Relaxed structures: P-3m1 Nd2O2Se(01-11) on P4/nmm LaSF(001)

2 cells of Nd2O2Se(01-11) on 4 of LaSF(001), with [2-1-10] along [100]; the film is strained by +3.2% and +1.2% in the plane and −1.4% along its normal. The learned potential PET-MAD placed the film on the substrate, for up to three pairs of terminations. DFT then relaxed up to 6 Å on each side of the interface, with the rest of the substrate held and the rest of the film rigid, and the same atoms of each slab alone.

The interface (24 F, 24 La, 24 Nd, 24 O, 24 S and 12 Se atoms), relaxed in r2SCAN+rVV10:
132
Lattice="4.0386 0 0 0 16.1543 0 0 0 51.2" pbc="T T F"
S 2.022 0.001 6.717
S 2.022 4.04 6.717
S 2.022 8.078 6.717
S 2.022 12.117 6.717
La 0.004 2.014 7.613
La 0.004 6.053 7.613
La 0.004 10.092 7.613
La 0.004 14.13 7.613
F 2.022 2.016 9.228
F 0.006 4.034 9.23
F 2.022 6.054 9.228
F 0.006 8.072 9.23
F 2.022 10.093 9.228
F 0.006 12.111 9.23
F 2.022 14.131 9.228
F 0.006 16.15 9.23
La 2.022 -0.002 10.834
La 2.022 4.037 10.834
La 2.022 8.076 10.834
La 2.022 12.114 10.834
S 0 2.019 11.658
S 0 6.058 11.658
S 0 10.097 11.658
S 0 14.135 11.658
S 2.019 0 13.763
S 2.019 4.039 13.763
S 2.019 8.077 13.763
S 2.019 12.116 13.763
La 0 2.019 14.585
La 0 6.058 14.585
La 0 10.097 14.585
La 0 14.135 14.585
F 0 0 16.177
F 2.019 2.019 16.177
F 0 4.039 16.177
F 2.019 6.058 16.177
F 0 8.077 16.177
F 2.019 10.097 16.177
F 0 12.116 16.177
F 2.019 14.135 16.177
La 2.019 0 17.768
La 2.019 4.039 17.768
La 2.019 8.077 17.768
La 2.019 12.116 17.768
S 0 2.019 18.59
S 0 6.058 18.59
S 0 10.097 18.59
S 0 14.135 18.59
S 2.019 0 20.695
S 2.019 4.039 20.695
S 2.019 8.077 20.695
S 2.019 12.116 20.695
La 4.033 2.014 21.51
La 0.058 6.067 21.53
La 0.006 10.091 21.51
La 3.98 14.145 21.53
F 3.967 0.074 23.12
F 0.051 3.978 23.114
F 2.148 6.048 23.06
F 0.071 8.151 23.12
F 3.987 12.055 23.114
F 1.889 14.125 23.06
F 2.004 2.033 23.184
F 2.034 10.11 23.184
La 2.135 4.046 24.681
La 1.903 12.123 24.681
La 1.81 -0.001 24.776
La 2.227 8.077 24.776
S 0.217 6.037 25.308
S 3.821 14.114 25.308
S 3.99 2.066 25.7
S 0.047 10.143 25.7
O 2.52 7.847 27.176
O 1.517 15.924 27.176
Se 2.652 4.439 28.013
Nd 0.613 6.766 28.017
Se 1.385 12.516 28.013
Nd 3.424 14.843 28.017
Nd 1.276 1.848 28.284
Nd 2.761 9.926 28.284
O 3.333 0.829 29.061
O 0.704 8.907 29.061
O 0.856 6.241 30.343
O 3.181 14.318 30.343
Nd 2.903 5.166 31.045
Nd 1.134 13.243 31.045
Se 1.038 2.741 31.172
Se 2.999 10.819 31.171
Nd 3.156 0.333 31.345
Nd 0.882 8.411 31.345
O 2.913 7.354 32.065
O 1.125 15.431 32.065
O 3.026 4.687 33.375
O 1.006 12.764 33.375
Nd 1.007 3.563 34.131
Nd 3.026 11.64 34.131
Se 3.028 1.2 34.242
Se 1.008 9.277 34.242
Nd 3.032 6.908 34.355
Nd 1.012 14.985 34.355
O 1.011 5.785 35.115
O 3.03 13.862 35.115
O 1.006 3.113 36.433
O 3.026 11.19 36.433
Nd 3.026 1.989 37.19
Nd 1.007 10.066 37.19
Se 3.028 7.703 37.301
Se 1.008 15.78 37.301
Nd 1.012 5.333 37.414
Nd 3.032 13.41 37.414
O 3.03 4.211 38.174
O 1.011 12.288 38.174
O 3.026 1.538 39.492
O 1.006 9.615 39.492
Nd 1.005 0.454 40.255
Nd 3.024 8.531 40.255
Se 1.006 6.125 40.428
Se 3.025 14.202 40.428
Nd 3.027 3.738 40.579
Nd 1.008 11.816 40.579
O 1.009 2.63 41.346
O 3.028 10.707 41.346
O 3.028 8.02 42.548
O 1.008 16.097 42.548
Nd 1.005 6.991 43.33
Nd 3.024 15.068 43.33
Nd 1.008 2.119 43.688
Se 3.026 4.604 43.72
Nd 3.027 10.196 43.688
Se 1.007 12.681 43.72
O 3.028 1.046 44.226
O 1.009 9.123 44.226

The strained slab of P-3m1 Nd2O2Se(01-11) alone (24 Nd, 24 O and 12 Se atoms), relaxed in r2SCAN+rVV10:
60
Lattice="4.0386 0 0 0 16.1543 0 0 0 30.24" pbc="T T F"
O 3.024 7.886 6.846
O 1.005 15.963 6.846
Se 3.024 4.321 7.316
Se 1.005 12.399 7.316
Nd 1.005 6.851 7.371
Nd 3.024 14.928 7.371
Nd 1.005 1.943 7.731
Nd 3.024 10.02 7.731
O 3.024 0.928 8.464
O 1.005 9.005 8.464
O 1.005 6.285 9.645
O 3.025 14.362 9.645
Nd 3.024 5.2 10.364
Nd 1.005 13.277 10.364
Se 1.005 2.792 10.557
Se 3.024 10.869 10.557
Nd 3.025 0.373 10.705
Nd 1.006 8.45 10.705
O 3.025 7.386 11.406
O 1.006 15.463 11.406
O 3.022 4.735 12.73
O 1.003 12.812 12.73
Nd 1.003 3.611 13.486
Nd 3.022 11.688 13.486
Se 3.024 1.248 13.597
Se 1.005 9.325 13.597
Nd 3.028 6.955 13.71
Nd 1.009 15.033 13.71
O 1.007 5.833 14.47
O 3.026 13.91 14.47
O 1.003 3.161 15.789
O 3.022 11.238 15.789
Nd 3.022 2.037 16.545
Nd 1.003 10.114 16.545
Se 3.024 7.751 16.656
Se 1.005 15.828 16.656
Nd 1.009 5.381 16.769
Nd 3.028 13.458 16.769
O 3.026 4.259 17.529
O 1.007 12.336 17.529
O 3.022 1.586 18.848
O 1.003 9.663 18.848
Nd 1.002 0.501 19.61
Nd 3.021 8.579 19.61
Se 1.002 6.173 19.783
Se 3.022 14.25 19.783
Nd 3.024 3.786 19.934
Nd 1.005 11.863 19.934
O 1.006 2.678 20.701
O 3.025 10.755 20.701
O 3.024 8.068 21.903
O 1.005 16.145 21.903
Nd 1.001 7.039 22.685
Nd 3.021 15.116 22.685
Nd 1.004 2.167 23.043
Nd 3.023 10.244 23.043
Se 3.023 4.652 23.075
Se 1.003 12.729 23.075
O 3.024 1.094 23.581
O 1.005 9.171 23.581
